Relaxed surfaces of GeSiCo5Mn (Pmmn)

Miller indices refer to the conventional cell with roughly a = 4.0 Å, b = 5.6 Å, c = 8.0 Å. A slab's termination, or an adsorbate's site, needn't be the most stable one. Unless it was free, the lattice is the bulk crystal's, which may come from another functional.

A (001) slab (20 Co, 4 Ge, 4 Mn and 4 Si atoms, net moment 40.6 μB), relaxed in r2SCAN:
32
Lattice="3.98 0 0 0 5.6323 0 0 0 28.257" pbc="T T F"
Ge 0.995 1.408 7.099
Co 2.985 2.895 7.215
Co 0.995 4.224 7.239
Co 2.985 5.554 7.215
Mn 2.985 1.408 9.135
Co 0.995 2.837 9.161
Si 2.985 4.224 9.185
Co 0.995 5.611 9.161
Si 0.995 1.408 11.099
Mn 0.995 4.224 11.135
Co 2.985 0.044 11.152
Co 2.985 2.772 11.152
Co 0.995 0.046 13.13
Co 2.985 1.408 13.141
Co 0.995 2.77 13.13
Ge 2.985 4.224 13.097
Co 2.985 2.862 15.127
Co 0.995 4.224 15.116
Co 2.985 5.586 15.127
Ge 0.995 1.408 15.16
Mn 2.985 1.408 17.122
Co 0.995 2.86 17.105
Co 0.995 5.588 17.105
Si 2.985 4.224 17.158
Co 2.985 0.021 19.096
Si 0.995 1.408 19.073
Co 2.985 2.795 19.096
Mn 0.995 4.224 19.122
Co 0.995 0.078 21.042
Co 2.985 1.408 21.018
Co 0.995 2.738 21.042
Ge 2.985 4.224 21.158

A (001) slab with O added as an adsorbate (40 Co, 8 Ge, 8 Mn, 1 O and 8 Si atoms, net moment 82 μB), relaxed in r2SCAN with the first 32 atoms held:
65
Lattice="3.98 5.6323 0 -3.98 5.6323 0 0 0 28.257" pbc="T T F"
Ge 0.995 1.408 5.849
Ge 0.995 7.04 5.849
Co -0.995 2.895 5.965
Co -2.985 4.224 5.989
Co 0.995 4.224 5.989
Co -0.995 5.554 5.965
Co 2.985 5.554 5.965
Co -0.995 8.527 5.965
Mn -0.995 1.408 7.885
Co 0.995 2.837 7.911
Si -0.995 4.224 7.935
Si 2.985 4.224 7.935
Co -2.985 5.611 7.911
Co 0.995 5.611 7.911
Mn -0.995 7.04 7.885
Co 0.995 8.47 7.911
Si 0.995 1.408 9.849
Si 0.995 7.04 9.849
Co -0.995 2.772 9.902
Mn -2.985 4.224 9.885
Mn 0.995 4.224 9.885
Co -0.995 5.677 9.902
Co 2.985 5.677 9.902
Co -0.995 8.404 9.902
Ge -0.995 4.224 11.847
Ge 2.985 4.224 11.847
Co -0.995 1.408 11.891
Co 0.995 2.77 11.88
Co -2.985 5.678 11.88
Co 0.995 5.678 11.88
Co -0.995 7.04 11.891
Co 0.995 8.402 11.88
Ge 0.995 1.408 13.902
Co -0.998 2.866 13.875
Co 0.994 4.226 13.863
Co -0.995 5.586 13.878
Co 2.982 5.583 13.875
Ge 0.993 7.04 13.911
Co -0.995 8.495 13.878
Co 0.994 9.855 13.863
Co 0.993 2.86 15.845
Co -2.987 5.588 15.845
Si -0.995 4.23 15.911
Co 0.995 5.587 15.863
Mn -0.996 7.04 15.879
Mn 2.983 7.04 15.859
Co 0.995 8.494 15.863
Si -0.995 9.85 15.911
Si -2.983 7.04 17.781
Si 0.978 7.04 17.825
Co -0.998 2.778 17.853
Mn -2.986 4.235 17.861
Mn 0.994 4.213 17.861
Co -0.996 5.67 17.874
Co 2.982 5.67 17.853
Co -0.996 8.411 17.874
Co 1.01 2.751 19.834
Co -2.97 5.697 19.834
Co 1.013 5.691 19.779
Co 2.944 7.04 19.795
Co 1.013 8.39 19.779
Ge -0.964 4.194 19.869
Co -0.948 7.04 19.932
Ge -0.964 9.886 19.869
O -2.467 7.04 21.016

A (001) slab (40 Co, 8 Ge, 8 Mn and 8 Si atoms, net moment 81.1 μB), relaxed in r2SCAN with the first 32 atoms held:
64
Lattice="3.98 5.6323 0 -3.98 5.6323 0 0 0 28.257" pbc="T T F"
Ge 0.995 1.408 5.849
Ge 0.995 7.04 5.849
Co -0.995 2.895 5.965
Co -2.985 4.224 5.989
Co 0.995 4.224 5.989
Co -0.995 5.554 5.965
Co 2.985 5.554 5.965
Co -0.995 8.527 5.965
Mn -0.995 1.408 7.885
Co 0.995 2.837 7.911
Si -0.995 4.224 7.935
Si 2.985 4.224 7.935
Co -2.985 5.611 7.911
Co 0.995 5.611 7.911
Mn -0.995 7.04 7.885
Co 0.995 8.47 7.911
Si 0.995 1.408 9.849
Si 0.995 7.04 9.849
Co -0.995 2.772 9.902
Mn -2.985 4.224 9.885
Mn 0.995 4.224 9.885
Co -0.995 5.677 9.902
Co 2.985 5.677 9.902
Co -0.995 8.404 9.902
Ge -0.995 4.224 11.847
Ge 2.985 4.224 11.847
Co -0.995 1.408 11.891
Co 0.995 2.77 11.88
Co -2.985 5.678 11.88
Co 0.995 5.678 11.88
Co -0.995 7.04 11.891
Co 0.995 8.402 11.88
Ge 0.996 1.408 13.909
Co -0.995 2.863 13.876
Co -2.985 4.224 13.864
Co 0.995 4.224 13.864
Co -0.995 5.585 13.876
Co 2.985 5.585 13.876
Ge 0.995 7.04 13.909
Co -0.995 8.496 13.876
Mn -0.994 1.408 15.871
Co 0.996 2.859 15.854
Si -0.994 4.224 15.908
Si 2.986 4.225 15.908
Co -2.984 5.589 15.854
Co 0.995 5.589 15.853
Mn -0.995 7.04 15.871
Co 0.995 8.491 15.853
Si 0.994 1.408 17.825
Co -0.994 2.797 17.847
Co -0.994 5.653 17.846
Co 2.986 5.652 17.847
Si 0.998 7.04 17.822
Co -0.994 8.428 17.846
Mn -2.984 4.224 17.869
Mn 0.996 4.224 17.869
Co -0.994 1.408 19.765
Co 0.996 2.742 19.792
Co -2.984 5.706 19.792
Co 0.998 5.71 19.79
Co -0.995 7.04 19.765
Co 0.998 8.371 19.79
Ge -0.993 4.225 19.91
Ge -0.993 9.856 19.91
